Relaxed structures: Ga3W on amorphous SiO2

The learned potential PET-MAD made the oxide and the electrode by melting and quenching. DFT then relaxed the atoms toward forces of 0.1 eV/Å.

A periodic stack of oxide and electrode (Ga50O68Si34W17), relaxed in r2SCAN:
169
Lattice="10.5 0 0 0 10.5 0 0 0 26.3745" pbc="T T T"
O 3.544 7.935 0.128
Si 5.151 1.533 0.179
O 1.387 3.464 0.154
O 3.814 2.414 0.291
Si 1.959 7.586 0.339
O 4.73 10.461 0.265
O 1.539 6.019 0.419
O 6.125 8.227 0.504
O 8.014 3.684 0.567
O 8.521 9.39 0.742
Si 4.665 8.918 0.765
Si 2.54 2.907 1.124
O 6.25 1.828 1.325
Si 7.456 8.386 1.418
O 1.476 8.506 1.577
Si 7.602 2.622 1.757
O 8.239 6.985 1.776
O 1.903 1.66 1.917
O 8.807 1.551 2.032
O 3.033 4.015 2.201
O 4.373 8.961 2.358
O 6.923 8.861 2.873
O 10.237 9.813 2.934
Si 1.219 9.104 3.073
O 7.22 3.365 3.16
Si 9.472 0.724 3.288
Si 8.401 6.675 3.348
Si 1.718 1.416 3.506
Si 5.452 9.193 3.533
O 2.122 10.342 3.68
Si 3.263 3.941 3.803
O 0.166 1.641 3.916
O 9.366 5.432 3.904
O 5.653 0.218 3.979
O 1.613 7.83 4.018
O 6.959 6.47 4.09
O 4.823 3.829 4.157
O 2.572 2.54 4.317
O 9.262 7.741 4.302
O 8.323 0.514 4.377
O 2.62 5.299 4.41
Si 6.335 3.4 4.534
O 4.949 8.366 4.803
Si 6.848 0.549 5.047
Si 2.067 6.674 5.066
Si 9.703 6.426 5.213
O 6.465 2.064 5.418
O 6.865 4.428 5.649
Si 6.997 6.012 5.664
O 0.663 6.318 5.849
O 3.141 7.19 6.152
O 8.489 6.302 6.302
Si 4.643 7.851 6.318
O 6.811 10.019 6.262
O 5.786 6.661 6.504
Ga 1.027 2.37 7.057
Ga 7.894 9.743 7.729
Ga 10.253 0.218 8.038
Ga 2.507 0.547 8.331
Ga 4.685 8.792 8.625
Ga 2.652 3.54 8.702
Ga 7.405 2.265 8.816
Ga 9.963 5.536 9.042
Ga 5.281 0.942 9.168
Ga 5.311 6.187 9.226
Ga 9.976 2.566 9.329
Ga 7.504 4.823 9.324
Ga 9.847 8.002 9.286
Ga 1.976 8.425 9.311
Ga 5.159 3.562 9.353
Ga 7.306 7.904 9.517
Ga 2.65 6.025 9.605
Ga 1.908 1.869 10.513
Ga 8.435 0.773 10.74
W 0.318 10.119 10.653
W 3.485 10.119 10.733
W 0.939 4.344 10.812
W 6.09 9.587 11.185
Ga 4.315 7.566 11.516
Ga 8.859 4.629 11.635
W 8.768 8.717 11.705
Ga 10.402 6.668 11.807
W 6.967 2.798 11.938
Ga 4.618 4.307 12.015
W 10.22 2.392 12.11
Ga 1.859 8.448 12.141
Ga 4.719 1.514 12.273
W 2.377 5.767 12.514
W 2.145 0.583 12.798
Ga 2.392 3.163 12.867
Ga 6.686 5.316 12.947
W 7.297 0.437 13.09
Ga 10.051 10.466 13.146
W 6.545 8.102 13.342
Ga 4.358 9.645 13.402
W 0.291 4.558 13.731
W 8.387 3.281 14.024
W 8.751 6.351 13.985
Ga 4.495 6.529 13.969
Ga 0.763 7.097 14.393
Ga 0.676 2.038 14.589
W 8.772 8.817 14.605
W 6.112 1.914 14.848
Ga 1.341 9.582 14.818
Ga 3.622 1.175 14.889
W 6.159 9.815 15.404
Ga 8.579 0.872 15.453
Ga 4.174 3.745 15.686
Ga 6.75 4.691 15.714
Ga 2.745 5.965 15.829
Ga 6.681 7.237 16.003
Ga 9.569 4.753 16.262
Ga 3.966 8.544 16.301
Ga 1.427 3.815 16.462
Ga 9.421 7.196 16.814
Ga 1.717 1.264 16.983
Ga 1.513 7.987 16.994
Ga 10.279 10.068 17.013
Ga 8.097 2.912 17.129
Ga 4.173 0.551 17.362
Ga 6.6 1.006 17.509
Ga 7.883 9.146 17.457
O 2.99 9.846 20.402
O 3.042 2.196 20.523
O 4.344 4.698 20.492
O 7.567 0.516 20.64
O 4.624 7.476 20.642
O 9.649 9.242 20.902
O 5.535 2.4 21.019
Si 4.19 8.986 21.129
O 5.308 10.178 21.149
Si 2.638 0.767 21.187
Si 4.136 3.224 21.19
O 1.031 0.729 21.339
Si 6.219 1.005 21.424
Si 4.591 6.025 21.443
Si 8.31 9.921 21.585
Si 0.079 10.102 21.972
O 7.241 8.917 22.293
O 5.929 5.659 22.354
O 3.328 6.044 22.48
O 3.403 0.755 22.65
O 9.249 0.244 22.686
O 3.65 3.51 22.728
O 3.693 8.713 22.652
O 6.778 1.247 22.935
O 0.872 9.196 23.034
Si 3.335 4.861 23.605
Si 3.8 10.001 23.632
Si 6.613 8.817 23.811
Si 6.004 5.832 24.009
O 5.915 7.427 24.141
O 5.372 9.884 24.112
O 8.139 3.102 24.322
Si 7.184 1.798 24.396
O 1.938 4.861 24.411
O 4.636 5.133 24.571
Si 1.125 9.391 24.62
O 7.97 8.913 24.681
O 2.621 10.053 24.761
O 7.303 5.381 24.885
O 5.767 2.034 25.142
O 1.198 7.965 25.337
O 10.363 10.15 25.31
O 8.008 0.84 25.402
Si 8.373 4.263 25.443
O 9.915 4.831 25.453
Si 8.777 9.956 25.616
Si 1.027 4.839 25.772

A periodic stack of oxide and electrode (Ga50O68Si34W17), relaxed in r2SCAN:
169
Lattice="10.5 0 0 0 10.5 0 0 0 27.4172" pbc="T T T"
O 1.241 6.681 0.056
O 3.42 0.79 0.203
O 2.48 4.37 0.703
O 5.074 9.338 0.962
Si 6.469 8.548 1.094
O 9.839 8.334 1.156
Si 0.323 7.064 1.347
O 7.622 9.622 1.429
Si 4.037 10.479 1.431
O 9.984 5.692 1.588
O 9.841 0.37 2.028
O 1.483 2.119 1.977
Si 2.233 3.578 2.12
Si 9.084 9.441 2.088
O 2.782 9.669 2.064
O 6.326 7.407 2.273
O 4.784 1.088 2.353
O 9.686 3.092 2.469
Si 0.041 1.697 2.65
O 1.239 7.533 2.615
Si 10.167 4.617 2.793
O 3.606 3.331 2.929
O 3.772 7.341 2.964
Si 2.531 8.396 3.03
O 1.273 4.497 3.055
Si 5.255 7.736 3.439
Si 4.365 2.054 3.575
O 8.834 8.864 3.596
O 5.368 9.376 3.743
O 9.441 5.355 4.002
O 0.302 1.243 4.201
O 5.613 2.68 4.419
O 2.432 9.059 4.506
O 3.45 1.158 4.564
O 8.342 2.72 4.672
O 5.519 7.414 5.036
O 7.061 4.955 5.087
Si 6.873 3.313 5.161
Si 8.627 8.761 5.207
Si 8.586 5.563 5.34
Si 5.634 9.054 5.345
Si 3.007 10.322 5.368
Si 0.18 0.613 5.692
O 8.659 7.173 5.668
O 7.177 9.367 5.737
O 9.779 9.75 5.804
O 4.384 9.761 6.136
O 1.692 0.28 6.227
Si 8.862 2.921 6.247
O 9.29 4.513 6.427
O 9.97 1.803 6.596
O 7.261 2.862 6.736
Ga 4.179 2.723 8.127
Ga 0.128 9.887 9.237
Ga 2.661 4.309 9.329
Ga 3.202 6.918 9.408
Ga 2.353 1.161 9.521
Ga 5.402 1.003 9.595
Ga 6.014 6.366 9.648
Ga 10.109 2.079 9.652
Ga 0.072 4.582 9.682
Ga 3.69 9.401 9.701
Ga 6.5 8.865 9.763
Ga 8.092 0.447 9.89
Ga 5.978 3.762 9.857
Ga 0.649 7.35 9.874
Ga 8.665 6.418 10.068
Ga 8.177 3.905 11.108
Ga 4.073 5.46 11.348
W 3.92 2.747 11.402
Ga 0.519 0.011 11.695
Ga 1.213 2.61 11.777
W 6.634 1.826 11.93
Ga 3.052 0.39 12.109
Ga 5.996 9.483 12.237
Ga 1.973 6.782 12.374
Ga 9.685 7.354 12.352
Ga 0.261 4.912 12.475
Ga 8.614 10.013 12.497
W 9.136 2.136 12.859
W 5.888 4.317 12.88
Ga 6.47 6.927 12.86
Ga 3.597 8.618 12.923
W 2.829 4.071 13.319
W 8.395 5.261 13.53
Ga 4.711 2.007 13.775
W 4.134 6.262 14.035
W 1.133 1.044 14.052
Ga 0.305 9.016 14.108
W 6.876 0.459 14.232
W 8.133 8.285 14.464
W 0.047 3.373 14.601
W 7.347 2.994 14.655
W 5.488 8.553 14.848
Ga 3.465 10.489 15.05
W 9.403 0.573 15.218
Ga 10.034 6.484 15.158
Ga 1.915 5.342 15.412
W 6.557 5.768 15.419
Ga 2.398 7.989 15.414
W 4.652 4.016 15.455
Ga 2.467 2.592 15.671
W 5.467 1.277 16.181
Ga 8.786 4.489 16.296
Ga 7.287 9.895 16.669
Ga 1.196 10.173 16.706
Ga 4.414 6.808 16.814
Ga 9.692 8.633 16.799
Ga 7.995 1.774 17.215
Ga 0.054 2.017 17.208
Ga 7.037 7.581 17.258
Ga 6.391 3.676 17.41
Ga 4.917 9.193 17.643
Ga 0.599 4.366 17.688
Ga 3.257 0.493 17.853
Ga 3.832 2.833 17.9
Ga 3.079 5.15 18.005
Ga 9.702 6.466 18.116
Ga 7.462 5.459 18.654
O 10.479 3.661 20.356
O 2.315 2.534 21.037
O 4.793 1.363 21.258
O 5.974 6.05 21.276
O 0.147 1.049 21.399
Si 0.736 2.563 21.357
O 10.369 8.762 21.488
Si 10.058 4.588 21.675
Si 3.75 2.562 21.753
O 4.421 4.011 21.781
O 8.445 4.636 21.762
O 0.106 6.109 21.905
Si 7.377 5.804 22.128
O 8.238 7.174 22.161
Si 9.836 7.475 22.347
Si 0.032 10.195 22.291
Si 5.098 5.295 22.479
O 0.363 3.531 22.654
Si 4.729 0.715 22.774
O 4.011 9.77 22.906
O 1.376 10.079 23.189
O 9.168 10.227 23.202
O 3.652 1.896 23.258
O 3.95 6.002 23.344
O 6.487 5.176 23.386
O 6.1 0.81 23.621
O 9.988 7.904 23.934
Si 2.722 9.549 23.902
O 2.613 7.99 24.313
Si 9.023 9.142 24.432
O 7.577 8.444 24.645
O 10.204 2.073 24.725
Si 3.662 6.82 24.719
O 5.064 7.517 25.163
O 3.02 10.393 25.233
Si 6.181 0.939 25.252
O 7.646 1.511 25.677
O 4.887 1.794 25.744
Si 6.316 8.402 25.666
O 9.424 10.079 25.713
Si 9.252 1.218 25.787
O 3.025 5.814 25.836
O 2.177 2.266 25.905
O 5.931 9.961 25.858
Si 0.629 2.722 25.955
Si 3.385 1.214 26.085
O 0.751 4.338 26.164
Si 1.883 5.293 26.893
O 10.102 1.928 27.033
O 6.769 7.814 27.104

A periodic stack of oxide and electrode (Ga50O68Si34W17), relaxed in r2SCAN:
169
Lattice="10.5 0 0 0 10.5 0 0 0 27.6006" pbc="T T T"
Si 2.244 6.154 0.114
Si 1.006 10.344 0.419
O 10.486 2.843 0.47
O 0.674 6.311 0.536
Si 10.154 7.583 0.53
O 0.507 8.896 0.882
O 3.083 5.351 1.273
O 5.536 9.132 1.285
Si 3.235 3.722 1.427
O 8.958 7.505 1.608
O 1.079 0.808 1.709
Si 0.593 2.345 1.906
O 4.528 3.11 2.167
O 1.904 3.235 2.22
O 6.264 1.02 2.403
Si 6.042 9.899 2.615
Si 5.55 2.307 3.12
O 9.966 2.427 3.068
Si 8.624 8.032 3.095
O 7.475 9.212 3.086
O 4.743 9.768 3.612
O 6.537 3.447 3.723
O 10.097 8.346 3.794
O 8.034 6.75 3.881
O 4.822 1.66 4.433
O 9.705 4.636 4.394
O 2.404 0.832 4.507
Si 3.954 0.287 4.624
Si 9.738 3.016 4.571
O 3.805 4.897 4.557
O 1.575 6.424 4.703
Si 8.776 5.831 4.982
Si 0.478 7.643 4.995
O 8.31 2.654 5.335
Si 6.986 3.65 5.279
O 0.482 2.494 5.444
Si 3.035 6.119 5.365
O 7.553 5.104 5.75
O 3.666 7.543 5.734
O 1.361 8.774 5.732
Si 1.829 1.671 5.821
O 9.78 6.831 5.805
Si 4.036 3.946 5.918
O 3.891 10.024 6.056
O 3.021 2.747 6.16
O 5.598 3.557 6.167
Si 2.862 8.801 6.5
O 3.361 5.224 6.8
O 1.603 0.741 7.089
Ga 0.282 6.349 8.174
Ga 6.272 0.375 8.655
Ga 10.011 8.637 8.679
Ga 2.803 5.64 8.782
Ga 8.886 0.433 8.867
Ga 1.216 0.62 8.891
Ga 2.393 8.339 8.877
Ga 6.887 2.865 9.213
Ga 5.05 8.758 9.257
Ga 4.2 1.62 9.64
Ga 9.477 4.837 9.553
Ga 5.038 4.628 9.901
Ga 10.056 2.43 9.977
Ga 1.674 3.955 10.188
Ga 6.614 7.25 10.657
Ga 0.999 6.455 10.799
Ga 8.304 9.112 10.822
W 3.892 7.09 10.898
W 0.686 9.356 11.005
W 2.088 1.542 11.218
Ga 6.649 1.159 11.301
Ga 7.973 5.225 11.506
Ga 3.254 9.65 11.542
W 9.61 0.691 11.899
Ga 4.117 3.203 11.87
W 5.472 5.494 12.344
Ga 5.52 8.982 12.305
W 2.221 4.911 12.716
Ga 0.43 2.856 12.82
W 1.48 7.782 12.916
Ga 8.393 2.625 13.133
Ga 10.156 5.389 13.202
W 1.432 0.115 13.33
W 4.556 0.778 13.342
Ga 9.62 8.779 13.301
W 7.516 10.378 13.363
Ga 3.789 6.811 13.601
Ga 5.812 3.058 13.664
Ga 2.678 2.517 13.984
W 7.579 4.945 14.103
Ga 7.024 7.638 14.135
Ga 3.284 9.027 14.398
W 9.906 0.851 14.802
Ga 1.382 6.297 15.096
Ga 5.13 5.307 15.178
W 9.323 6.762 15.214
W 5.647 9.87 15.155
W 7.176 1.543 15.342
W 0.717 9.015 15.539
Ga 9.209 3.43 15.702
Ga 8.439 9.355 15.732
W 2.447 0.508 15.836
Ga 2.898 4.4 15.838
Ga 4.65 1.913 16.05
Ga 1.053 2.656 16.405
Ga 5.22 7.606 16.485
Ga 7.176 5.982 16.795
Ga 6.735 3.585 16.949
Ga 2.787 7.871 16.923
Ga 0.261 5.051 17.149
Ga 0.378 0.412 17.506
Ga 8.648 1.353 17.543
Ga 6.734 10.191 17.708
Ga 4.234 10.259 17.711
Ga 0.129 7.477 17.835
Ga 8.193 7.997 18.016
Ga 1.908 9.444 18.811
O 7.274 2.244 20.441
O 9.647 3.249 20.941
O 9.716 0.579 20.995
Si 8.763 1.901 21.16
O 10.249 8.327 21.308
O 0.34 5.639 21.579
O 5.367 0.911 21.725
Si 6.503 2.065 21.906
Si 9.97 9.793 21.996
Si 10.124 4.259 22.102
Si 0.331 7.127 22.262
O 7.976 1.748 22.607
O 1.813 7.627 22.729
O 8.559 9.612 22.735
O 3.453 9.739 22.769
O 5.827 3.147 22.939
Si 4.735 0.173 23.044
O 0.776 10.013 22.983
O 0.59 3.368 23.067
O 8.868 4.725 23.053
Si 2.088 9.097 23.389
O 9.892 7.034 23.599
O 6.008 9.864 23.623
Si 7.582 9.741 23.989
O 4.294 1.357 24.075
Si 9.297 5.69 24.304
Si 5.191 2.69 24.384
Si 0.52 3.453 24.687
O 7.68 8.371 24.785
O 8.065 0.43 24.961
O 2.292 8.927 24.994
O 4.344 3.874 25.072
O 0.042 4.963 25.054
O 1.94 3.026 25.282
O 9.959 2.479 25.39
O 8.101 5.96 25.359
O 6.273 2.258 25.497
Si 7.977 7.442 26.031
Si 7.239 1.152 26.143
Si 3.071 3.845 26.067
O 2.509 5.328 26.346
O 4.602 9.013 26.313
Si 3.006 8.93 26.453
O 9.427 7.73 26.696
Si 9.8 1.945 26.901
O 10.44 0.461 26.975
O 6.562 10.468 26.984
O 6.782 7.724 27.084
O 8.218 1.902 27.177
Si 5.871 9.06 27.309
O 2.445 10.195 27.296
O 2.766 7.628 27.375
O 3.341 3.141 27.503

A periodic stack of oxide and electrode (Ga50O68Si34W17), relaxed in r2SCAN:
169
Lattice="10.5 0 0 0 10.5 0 0 0 26.5249" pbc="T T T"
Si 7.638 4.367 0.203
O 6.368 5.368 0.162
Si 4.834 5.797 0.465
O 2.967 2.406 0.711
O 0.408 3.178 0.679
O 9.008 5.101 0.654
O 8.949 9.945 1.024
O 1.009 5.705 1.236
O 7.417 3.161 1.268
Si 10.363 4.56 1.345
O 4.699 7.191 1.288
Si 3.688 8.454 1.288
O 4.199 4.654 1.408
Si 3.809 3.165 1.855
O 2.248 7.985 1.858
O 10.084 7.775 1.961
O 5.145 2.291 2.088
Si 1.004 7.024 2.187
O 4.295 9.633 2.207
Si 9.415 9.181 2.373
Si 6.633 2.677 2.601
O 10.069 4.375 2.937
O 2.824 3.31 3.128
O 8.074 9.082 3.271
O 0.06 9.906 3.262
O 7.471 1.494 3.377
O 6.428 3.85 3.719
O 1 6.472 3.725
O 7.324 6.569 3.689
Si 4.561 9.806 3.776
O 0.687 1.803 3.851
O 4.975 0.811 4.22
Si 0.161 5.172 4.234
Si 7.151 8.136 4.175
O 5.658 8.716 4.247
Si 1.852 2.837 4.313
Si 0.192 0.41 4.518
O 3.151 9.67 4.568
Si 7.899 1.327 4.966
O 1.165 4.143 4.994
O 9.246 0.527 5.189
O 9.434 5.617 5.19
Si 7.927 6.195 5.192
O 2.733 1.958 5.335
Si 6.643 3.711 5.33
O 8.015 2.849 5.527
Si 2.758 0.346 5.64
O 7.772 7.763 5.677
Si 5.277 1.204 5.791
O 1.172 10.487 5.769
O 6.783 0.595 5.917
O 6.909 5.175 5.946
O 5.414 2.828 5.951
O 4.092 0.429 6.633
Ga 9.595 3.079 8.312
Ga 1.262 4.336 8.279
Ga 10.184 0.751 8.759
Ga 3.041 5.986 9.213
Ga 10.474 6.37 9.185
Ga 5.519 0.136 9.31
Ga 7.393 3.822 9.266
Ga 8.039 6.726 9.283
Ga 8.21 9.763 9.339
Ga 5.572 5.878 9.41
Ga 5.262 2.604 9.617
Ga 3.722 8.746 9.55
Ga 0.302 8.961 9.674
Ga 2.808 2.978 9.776
Ga 2.313 0.321 9.975
W 6.316 8.405 10.493
Ga 9.251 2.083 10.973
Ga 1.219 4.706 11.111
Ga 8.894 4.841 11.208
W 1.713 7.348 11.207
W 4.341 7.052 11.688
Ga 7.374 0.264 11.784
W 1.252 2.119 11.842
W 8.876 8.278 11.874
W 6.985 3.07 11.992
Ga 6.885 6.229 12.039
Ga 4.371 9.791 11.953
Ga 4.69 1.95 12.131
Ga 0.448 9.916 12.191
Ga 4.792 4.549 12.678
Ga 10.394 6.358 12.819
W 6.415 8.653 13.137
W 10.112 3.647 13.196
W 2.507 5.922 13.3
W 2.741 0.73 13.36
Ga 2.357 8.566 13.429
Ga 8.245 1.931 13.99
W 6.072 0.505 14.12
Ga 2.098 3.285 14.116
Ga 7.123 4.609 14.069
W 8.729 9.58 14.071
Ga 0.186 1.046 14.168
W 5.129 6.711 14.32
W 8.346 7.002 14.291
Ga 4.387 2.38 14.795
Ga 4.234 9.251 14.995
W 0.627 5.375 15.093
Ga 0.107 8.1 15.316
W 3.828 4.881 15.482
W 2.475 7.157 15.709
Ga 6.672 8.469 15.796
Ga 2.265 0.476 15.946
Ga 7.596 0.406 16.49
Ga 10.443 3.062 16.453
Ga 6.545 5.622 16.583
Ga 10.127 0.36 16.703
Ga 7.831 3.01 16.839
Ga 9.029 5.521 16.796
Ga 5.055 0.64 16.943
Ga 2.53 2.8 17.146
Ga 5.255 3.215 17.185
Ga 4.744 7.211 17.212
Ga 8.639 8.489 17.449
Ga 2.144 5.226 17.602
Ga 1.244 9.122 17.671
Ga 3.66 9.297 18.005
Ga 0.324 6.837 18.11
O 5.067 4.274 19.578
O 7.649 3.608 20.518
O 2.775 2.56 20.584
O 10.484 3.581 20.614
Si 3.871 3.82 20.668
Si 6.221 4.369 20.805
O 2.59 4.867 20.851
O 9.123 1.397 20.983
O 0.04 9.484 21.05
Si 1.551 3.586 21.126
Si 9.032 3.011 21.192
O 6.538 5.897 21.254
O 8.742 7.326 21.379
O 5.074 3.713 21.827
Si 9.858 0.266 21.865
Si 9.721 8.43 22.028
Si 7.5 6.726 22.26
O 1.403 3.369 22.724
O 8.888 9.72 22.697
O 8.834 3.284 22.772
O 0.354 0.967 22.932
O 6.865 8.008 23.012
O 0.09 7.671 23.163
O 8.017 5.714 23.401
O 2.308 5.624 23.476
Si 1.343 4.417 23.933
Si 8.77 4.397 23.944
O 3.46 7.886 23.958
O 5.189 9.874 24.089
O 10.304 4.787 24.282
Si 6.516 8.891 24.322
Si 0.603 0.546 24.482
O 1.266 9.578 24.501
Si 2.844 6.567 24.653
Si 0.523 8.146 24.662
Si 4.333 8.79 24.966
O 7.955 3.827 25.218
O 7.551 9.705 25.216
O 9.713 0.532 25.299
O 1.546 1.517 25.309
O 2.026 3.964 25.313
O 5.69 7.917 25.35
O 1.486 7.09 25.396
O 9.723 8.368 25.586
O 3.907 5.907 25.661
Si 8.968 9.76 25.947
Si 1.707 2.752 26.315
O 3.535 9.111 26.33

A periodic stack of oxide and electrode (Ga50O68Si34W17), relaxed in r2SCAN:
169
Lattice="10.5 0 0 0 10.5 0 0 0 27.3483" pbc="T T T"
O 6.025 4.326 0.064
Si 1.051 5.985 0.249
O 1.683 1.705 0.458
Si 0.741 3.044 0.627
O 4.94 7.934 0.676
O 7.689 9.498 0.746
O 1.271 4.531 0.946
O 1.214 9.636 0.958
O 0.588 7.082 1.357
Si 5.936 5.021 1.506
O 4.447 5.627 1.726
O 7.183 6.126 1.666
O 10.161 2.787 1.821
Si 4.282 7.242 1.969
Si 1.313 8.39 1.999
O 6.71 0.717 2.283
O 2.827 7.877 2.253
Si 7.821 9.988 2.251
O 9.314 0.049 2.556
O 6.512 4.195 2.834
O 9.174 4.88 3.143
Si 7.651 5.398 3.081
Si 9.966 3.475 3.279
O 5.159 7.523 3.268
O 7.536 8.789 3.327
O 0.637 8.919 3.395
Si 5.897 0.967 3.632
Si 10.403 10.338 3.755
O 1.095 0.969 3.921
O 4.531 1.791 3.944
O 0.928 3.589 4.014
Si 6.485 7.793 4.118
O 5.475 9.985 4.141
O 9.102 2.533 4.263
O 7.333 6.403 4.304
O 6.95 1.491 4.731
Si 1.288 2.277 4.919
O 9.524 0.048 5.135
Si 4.086 1.622 5.536
Si 9.308 1.617 5.607
O 2.714 2.41 5.638
O 5.881 8.131 5.64
Si 5.356 9.661 5.737
O 3.965 0.026 6.014
O 0.247 2.118 6.161
Si 6.707 1.464 6.34
O 5.279 2.258 6.489
O 6.433 10.404 6.719
O 8.206 1.871 6.793
Ga 6.575 4.683 8.405
Ga 2.591 3.527 9.069
Ga 8.54 3.91 9.648
Ga 4.121 0.107 9.65
Ga 1.557 0.151 9.656
Ga 5.704 2.438 9.832
Ga 6.783 0.044 9.931
Ga 0.251 2.695 9.936
Ga 5.024 5.62 9.993
Ga 2.989 8.199 9.958
Ga 9.429 0.163 10.12
Ga 5.995 8.136 10.14
Ga 2.539 5.718 10.406
Ga 10.437 5.727 10.37
Ga 0.058 8.345 10.432
Ga 7.699 6.364 10.788
Ga 3.321 2.207 11.159
Ga 8.042 1.824 11.751
W 6.601 4.054 11.819
Ga 4.685 9.576 12.151
W 1.42 3.853 12.279
Ga 1.907 9.873 12.446
W 0.174 1.615 12.502
W 5.04 6.684 12.505
Ga 9.229 4.024 12.63
W 5.463 1.786 12.691
Ga 9.259 7.14 12.726
Ga 9.527 9.668 12.81
Ga 4.216 4.159 13.027
Ga 2.444 6.217 13.025
Ga 7.139 10.409 13.318
W 2.54 1.909 13.736
W 7.288 5.658 13.682
W 0.756 8.106 14.217
Ga 6.329 8.158 14.197
W 3.456 8.33 14.154
Ga 7.077 2.955 14.311
W 0.205 5.567 14.272
Ga 4.494 0.194 14.693
W 0.07 2.783 14.773
Ga 0.55 0.163 14.864
W 2.415 4.244 14.993
W 4.757 5.969 15.051
Ga 8.619 1.07 15.291
W 4.522 2.737 15.315
Ga 9.07 7.591 15.545
Ga 8.784 4.991 15.911
W 2.353 6.647 16.026
Ga 6.423 4.327 16.265
Ga 2.11 9.204 16.343
W 4.869 8.722 16.489
Ga 7.376 9.65 16.506
Ga 2.191 2.048 16.607
W 6.704 6.934 16.558
Ga 5.316 0.816 17.144
Ga 0.698 4.618 17.097
Ga 9.447 2.701 17.385
Ga 3.774 4.342 17.35
Ga 0.53 7.476 17.726
Ga 4.105 6.767 17.983
Ga 9.292 0.071 18.072
Ga 1.313 0.337 18.177
Ga 6.808 2.51 18.17
Ga 8.588 8.002 18.319
Ga 3.547 9.876 18.501
Ga 5.962 4.952 18.785
Ga 6.326 7.426 19.367
O 9.115 4.221 20.161
O 1.025 5.544 20.513
O 1.065 2.8 20.557
Si 0.172 4.153 20.766
O 2.26 8.015 21.547
O 2.247 0.391 21.551
Si 8.536 4.532 21.707
Si 1.712 6.441 21.739
Si 1.338 1.752 21.803
O 8.432 6.143 21.868
O 9.4 8.574 21.865
O 10.347 1.005 21.972
O 2.86 5.394 22.247
O 7.215 3.796 22.276
O 10.017 4.081 22.315
Si 2.147 9.46 22.38
Si 9.842 10.026 22.533
Si 9.445 7.133 22.666
O 0.482 6.631 22.752
O 2.125 2.784 22.884
O 4.649 3.557 23.113
Si 3.102 4.096 23.229
O 0.733 9.522 23.222
O 8.443 10.335 23.255
Si 6.216 3.276 23.474
O 3.216 9.619 23.58
O 6.559 1.689 23.729
O 8.995 7.025 24.212
Si 7.843 0.882 24.308
O 9.063 1.916 24.64
O 2.853 4.834 24.692
O 6.556 4.035 24.849
O 2.318 7.609 24.875
Si 2.786 9.18 25.088
Si 3.048 6.26 25.471
O 4.624 6.623 25.638
O 7.587 0.045 25.674
Si 9.158 6.712 25.789
O 1.752 10.205 25.839
O 6.588 8.227 26.024
O 4.133 9.21 25.968
Si 9.386 2.142 26.206
O 8.067 5.593 26.241
Si 7.213 4.22 26.309
O 0.053 6.083 26.327
Si 5.071 7.978 26.425
O 9.082 8.223 26.399
O 0.063 3.199 26.5
Si 7.78 9.177 26.54
O 9.991 0.734 26.848
O 8.043 2.884 26.77
O 2.526 6.244 27.002
Si 1.054 0.299 27.195
